Relaxed structures from a DFT study of Mg(EtCp)2 adsorbed on hydroxylated α-Al2O3(0001), with 15.3 bridging OH per nm²

They can include metastable forms and reference structures, such as a clean host or a free molecule. Learned potentials proposed many of the starting structures, and made any amorphous part.

The free adsorbate (C14H18Mg), relaxed in r2SCAN+rVV10:
33
C14H18Mg
Mg -0.968 0.841 -0.229
C -1.447 -1.328 0.451
C -0.589 -0.758 1.429
C 0.76 -1.271 1.836
C 0.67 -2.302 2.964
C -1.283 0.336 2.01
C -2.56 0.439 1.398
C -2.662 -0.592 0.432
H -1.217 -2.188 -0.161
H 1.39 -0.436 2.16
H 1.261 -1.722 0.975
H 1.659 -2.665 3.248
H 0.197 -1.867 3.846
H 0.067 -3.157 2.654
H -0.901 0.974 2.796
H -3.322 1.167 1.634
H -3.515 -0.79 -0.2
C 0.734 2.341 -0.702
C 0.907 1.226 -1.565
C 2.11 0.328 -1.605
C 1.822 -1.08 -2.114
C -0.239 1.163 -2.403
C -1.106 2.238 -2.064
C -0.502 2.968 -1.012
H 1.439 2.662 0.052
H 2.877 0.785 -2.241
H 2.549 0.276 -0.604
H 1.464 -1.063 -3.144
H 1.058 -1.57 -1.506
H 2.722 -1.696 -2.088
H -0.419 0.433 -3.178
H -2.051 2.463 -2.535
H -0.906 3.847 -0.532

A slab (Al49C14H39MgO84), relaxed in r2SCAN+rVV10 with the first 35 atoms held:
187
Lattice="12.5758 0 0 -6.2879 10.891 0 0 0 31" pbc="T T F"
Al 0.001 0 5
Al 8.085 1.556 5
Al 3.594 3.112 5
Al -0.897 4.668 5
Al 7.187 6.224 5
Al 2.696 7.78 5
Al -1.796 9.335 5
O 11.002 0.59 5.137
O 1.299 1.069 5.137
O 3.871 1.453 5.137
O 6.511 2.146 5.137
O 9.383 2.625 5.137
O -0.621 3.009 5.137
O 2.019 3.702 5.137
O 4.892 4.181 5.137
O 7.464 4.565 5.137
O -2.472 5.258 5.137
O 0.401 5.737 5.137
O 2.972 6.121 5.137
O 5.612 6.814 5.137
O -4.091 7.293 5.137
O -1.519 7.677 5.137
O 1.121 8.369 5.137
O 3.994 8.848 5.137
O 6.565 9.233 5.137
O -3.37 9.925 5.137
O -0.498 10.404 5.137
O 2.074 10.789 5.137
Al 5.391 1.038 6.002
Al 0.899 2.594 6.002
Al 8.984 4.149 6.002
Al 4.492 5.705 6.002
Al 0.001 7.261 6.002
Al -4.49 8.817 6.002
Al 3.594 10.373 6.002
Al 2.694 0.521 6.281
Al 10.78 2.075 6.281
Al 6.289 3.631 6.281
Al 1.798 5.187 6.282
Al -2.694 6.741 6.28
Al 5.389 8.298 6.282
Al 0.9 9.854 6.278
O 4.27 0.065 7.28
O 6.787 0.56 7.273
O 9.598 0.932 7.274
O -0.21 1.622 7.281
O 2.297 2.114 7.281
O 5.107 2.49 7.275
O 7.869 3.178 7.28
O 10.382 3.67 7.275
O 0.616 4.044 7.279
O 3.378 4.733 7.279
O 5.891 5.23 7.283
O 8.698 5.605 7.283
O -1.116 6.288 7.28
O 1.397 6.781 7.274
O 4.211 7.154 7.28
O 6.97 7.847 7.291
O -3.097 8.338 7.284
O -0.286 8.71 7.271
O 2.478 9.4 7.272
O 4.998 9.891 7.278
O -4.778 10.267 7.289
Al 2.694 7.779 8.148
Al -1.792 9.333 8.136
Al 12.572 0.003 8.152
Al 8.087 1.552 8.152
Al 3.597 3.115 8.152
Al -0.895 4.663 8.151
Al 7.185 6.221 8.154
Al 5.394 1.043 8.605
Al 0.899 2.595 8.616
Al 8.98 4.143 8.609
Al 4.489 5.713 8.621
Al -0.001 7.256 8.608
Al -4.501 8.818 8.62
Al 3.589 10.372 8.611
O 11.197 0.483 9.442
O 3.875 1.69 9.45
O 3.799 8.738 9.443
O -0.682 10.292 9.443
O 8.356 0.12 9.453
O 1.125 0.958 9.487
O 6.696 2.034 9.462
O 9.197 2.515 9.46
O -0.624 3.229 9.461
O 2.205 3.589 9.473
O 4.712 4.082 9.468
O 7.463 4.79 9.463
O -2.288 5.14 9.458
O 0.211 5.626 9.465
O 2.962 6.341 9.456
O 5.804 6.712 9.493
O 8.29 7.195 9.495
O -1.532 7.901 9.454
O 1.297 8.255 9.454
O 6.577 9.444 9.51
O -3.207 9.813 9.492
Al 2.724 0.547 10.368
Al 10.777 2.067 10.385
Al 6.295 3.624 10.397
Al 1.794 5.187 10.397
Al -2.689 6.726 10.363
Al 5.354 8.303 10.408
Al 0.903 9.849 10.388
Al 12.547 0.007 10.723
Al 8.064 1.567 10.725
Al 3.581 3.157 10.728
Al -0.921 4.677 10.727
Al 7.181 6.22 10.726
Al 2.664 7.794 10.715
Al -1.798 9.363 10.689
O 9.609 1.084 11.547
O 4.092 0.009 11.557
O 6.921 0.445 11.59
H 4.853 0.614 11.594
O -0.424 1.541 11.607
O 2.479 2.004 11.632
H 0.293 2.198 11.635
O 5.118 2.662 11.562
O 7.668 3.09 11.62
O 10.52 3.553 11.6
O 0.618 4.201 11.568
O 3.163 4.667 11.626
O 6.054 5.106 11.619
O 8.732 5.77 11.56
O -1.316 6.22 11.605
O 1.524 6.672 11.593
H -0.535 6.802 11.627
O 4.196 7.339 11.566
O -2.915 8.226 11.644
O -0.285 8.88 11.554
O 2.256 9.318 11.602
O 5.143 9.77 11.552
H 3.002 9.939 11.643
H 8.432 3.69 11.65
H 3.895 5.304 11.68
O 6.798 7.72 11.735
O -4.781 10.521 11.738
H -2.356 7.859 12.346
H 1.494 0.329 12.407
H 2.935 1.747 12.442
H 7.235 0.183 12.459
H 9.798 1.248 12.471
H 5.291 2.833 12.488
H -1.734 3.283 12.464
H 0.799 4.413 12.484
H 6.403 4.809 12.463
H 8.943 5.913 12.484
H 1.864 6.436 12.46
H 6.24 7.481 12.505
H 4.25 7.628 12.502
H -0.123 9.06 12.481
H 5.061 9.73 12.525
Mg -4.476 8.862 12.892
H -2.123 9.757 13.408
H 0.34 0.911 14.018
H 4.942 1.011 13.96
H -2.364 7.104 14.099
H 10.51 1.553 14.205
C -2.617 9.352 14.278
H 3.497 7.427 14.399
C 4.358 8.086 14.414
C 4.306 9.506 14.441
H 3.399 10.095 14.387
C 5.695 7.698 14.565
C -2.744 7.965 14.646
C 5.608 9.996 14.616
H 6.055 6.685 14.711
C 6.491 8.877 14.66
H 2.59 1.181 14.847
C -0.263 0.527 14.854
C 4.729 1.322 14.987
H 4.724 2.416 15.027
C 11.164 1.498 15.081
H -5.12 8.906 15.165
H -1.043 2.507 15.278
C -2.943 10.134 15.409
C 3.392 0.741 15.458
H 5.549 0.963 15.613
H 0.402 0.548 15.725
H 10.545 1.19 15.925
C -3.151 7.93 15.989
H 3.192 1.074 16.48
C -3.275 9.254 16.45
H -3.349 7.038 16.567
H -3.612 9.548 17.436

A slab (Al49C14H39MgO84), relaxed in r2SCAN+rVV10 with the first 35 atoms held:
187
Lattice="12.5758 0 0 -6.2879 10.891 0 0 0 31" pbc="T T F"
Al 0.001 0 5
Al 8.085 1.556 5
Al 3.594 3.112 5
Al -0.897 4.668 5
Al 7.187 6.224 5
Al 2.696 7.78 5
Al -1.796 9.335 5
O 11.002 0.59 5.137
O 1.299 1.069 5.137
O 3.871 1.453 5.137
O 6.511 2.146 5.137
O 9.383 2.625 5.137
O -0.621 3.009 5.137
O 2.019 3.702 5.137
O 4.892 4.181 5.137
O 7.464 4.565 5.137
O -2.472 5.258 5.137
O 0.401 5.737 5.137
O 2.972 6.121 5.137
O 5.612 6.814 5.137
O -4.091 7.293 5.137
O -1.519 7.677 5.137
O 1.121 8.369 5.137
O 3.994 8.848 5.137
O 6.565 9.233 5.137
O -3.37 9.925 5.137
O -0.498 10.404 5.137
O 2.074 10.789 5.137
Al 5.391 1.038 6.002
Al 0.899 2.594 6.002
Al 8.984 4.149 6.002
Al 4.492 5.705 6.002
Al 0.001 7.261 6.002
Al -4.49 8.817 6.002
Al 3.594 10.373 6.002
Al 2.695 0.519 6.281
Al 10.78 2.075 6.281
Al 6.289 3.631 6.28
Al 1.797 5.187 6.281
Al -2.694 6.743 6.281
Al 5.39 8.299 6.281
Al 0.899 9.854 6.281
O 4.275 0.066 7.282
O 6.788 0.559 7.278
O 9.597 0.933 7.279
O -0.217 1.622 7.282
O 2.297 2.115 7.279
O 5.106 2.489 7.279
O 7.868 3.177 7.281
O 10.382 3.671 7.279
O 0.614 4.045 7.279
O 3.377 4.733 7.28
O 5.891 5.227 7.277
O 8.7 5.601 7.277
O -1.115 6.289 7.282
O 1.398 6.783 7.278
O 4.207 7.156 7.278
O 6.97 7.846 7.279
O -3.092 8.34 7.278
O -0.284 8.713 7.279
O 2.478 9.401 7.28
O 4.992 9.895 7.278
O -4.775 10.269 7.28
Al 7.188 6.224 8.145
Al 0 -0.001 8.153
Al 8.085 1.554 8.151
Al 3.594 3.111 8.151
Al -0.897 4.667 8.152
Al 2.695 7.778 8.151
Al -1.796 9.334 8.152
Al 5.386 1.038 8.612
Al 0.895 2.594 8.613
Al 8.982 4.149 8.61
Al 4.488 5.707 8.61
Al -0.003 7.262 8.611
Al -4.495 8.821 8.611
Al 3.59 10.374 8.612
O 8.359 0.121 9.464
O 11.184 0.479 9.47
O 1.111 0.965 9.469
O 3.869 1.678 9.467
O 6.692 2.033 9.469
O 9.196 2.52 9.466
O -0.624 3.233 9.466
O 2.202 3.59 9.469
O 4.706 4.078 9.465
O 7.464 4.79 9.461
O -2.292 5.145 9.472
O 0.213 5.631 9.465
O 2.968 6.343 9.461
O 5.795 6.703 9.466
O 8.301 7.189 9.46
O -1.522 7.902 9.464
O 1.303 8.258 9.467
O 3.805 8.743 9.464
O 6.561 9.457 9.464
O -3.187 9.815 9.47
O -0.685 10.301 9.468
Al 2.695 0.519 10.391
Al 10.779 2.073 10.393
Al 6.289 3.631 10.384
Al 1.796 5.186 10.387
Al -2.692 6.743 10.387
Al 5.386 8.299 10.391
Al 0.899 9.853 10.388
Al 12.552 0.021 10.726
Al 8.061 1.574 10.722
Al 3.572 3.132 10.721
Al -0.92 4.686 10.723
Al 7.168 6.243 10.707
Al 2.671 7.8 10.721
Al -1.818 9.358 10.725
O 6.94 0.444 11.618
O 9.6 1.106 11.575
O -0.425 1.542 11.631
O 2.448 2.003 11.613
O 5.113 2.664 11.578
O 7.662 3.102 11.615
O -2.047 3.56 11.615
H 8.419 3.711 11.625
O 0.622 4.212 11.57
O 3.176 4.659 11.623
O 6.046 5.116 11.607
H 3.921 5.285 11.616
O 8.701 5.783 11.58
O -1.315 6.211 11.622
O 1.547 6.667 11.61
H -0.562 6.826 11.643
O 4.211 7.326 11.566
O 6.778 7.772 11.609
O -2.941 8.225 11.615
H 7.524 8.396 11.617
O -0.277 8.88 11.569
O 2.271 9.322 11.626
O 5.135 9.779 11.605
O -4.769 10.436 11.569
O -2.219 10.879 11.632
H 4.822 0.602 11.658
H 0.328 2.157 11.655
H 3.027 9.932 11.652
H 7.351 0.147 12.433
H 2.844 1.713 12.439
H -1.664 3.271 12.447
H 6.449 4.832 12.433
H 1.935 6.4 12.447
H -2.545 7.947 12.445
H 9.752 1.369 12.483
H 5.268 2.957 12.476
H 0.786 4.476 12.475
H 8.817 6.132 12.464
H 4.336 7.545 12.491
H -0.106 9.133 12.475
H 5.487 9.508 12.457
H -4.611 10.683 12.48
H 6.049 7.075 13.538
H 8.795 4.321 13.699
H 4.179 5.156 13.827
H -2.191 6.133 13.971
H 7.367 8.914 14.008
H 7.07 2.378 14.27
C 5.6 6.762 14.474
H -3.559 7.115 14.539
C 4.628 5.73 14.628
C 8.445 4.077 14.691
H 6.023 9.867 14.653
C -2.589 6.691 14.823
C 6.986 9.414 14.902
C 7.531 3.032 14.998
H -1.906 7.522 15.012
H -4.897 10.218 15.16
Mg 6.542 5.032 15.673
C 5.893 7.297 15.759
C 8.845 4.698 15.905
C 4.331 5.619 16.01
C -2.726 5.804 16.057
C 6.834 8.432 16.062
H -1.745 5.369 16.286
H 7.828 8.057 16.335
C 7.359 3.003 16.404
H 3.616 4.941 16.455
C 5.114 6.579 16.704
H -2.986 6.412 16.929
H 6.468 8.961 16.946
H 6.733 2.317 16.957
C 8.165 4.033 16.962
H 5.098 6.758 17.77
H 8.267 4.261 18.014

The free adsorbate (C14H18Mg), relaxed in r2SCAN+rVV10:
33
C14H18Mg
Mg -0.219 -1.24 -0.106
C -1.792 -0.893 1.563
C -2.16 -0.067 0.467
C -2.275 1.429 0.498
C -2.025 2.105 -0.846
C -2.457 -0.928 -0.624
C -2.284 -2.273 -0.197
C -1.874 -2.251 1.157
H -1.516 -0.537 2.546
H -1.581 1.825 1.246
H -3.276 1.702 0.851
H -2.101 3.189 -0.759
H -1.029 1.865 -1.227
H -2.751 1.782 -1.593
H -2.778 -0.619 -1.608
H -2.447 -3.155 -0.799
H -1.663 -3.112 1.773
C 1.402 -0.222 -1.421
C 1.743 0.025 -0.065
C 1.892 1.368 0.585
C 3.322 1.904 0.479
C 2.008 -1.233 0.538
C 1.836 -2.248 -0.441
C 1.46 -1.622 -1.654
H 1.159 0.534 -2.155
H 1.204 2.082 0.121
H 1.608 1.304 1.64
H 3.619 2.001 -0.566
H 4.024 1.221 0.96
H 3.414 2.882 0.955
H 2.303 -1.386 1.567
H 1.975 -3.309 -0.289
H 1.262 -2.119 -2.592
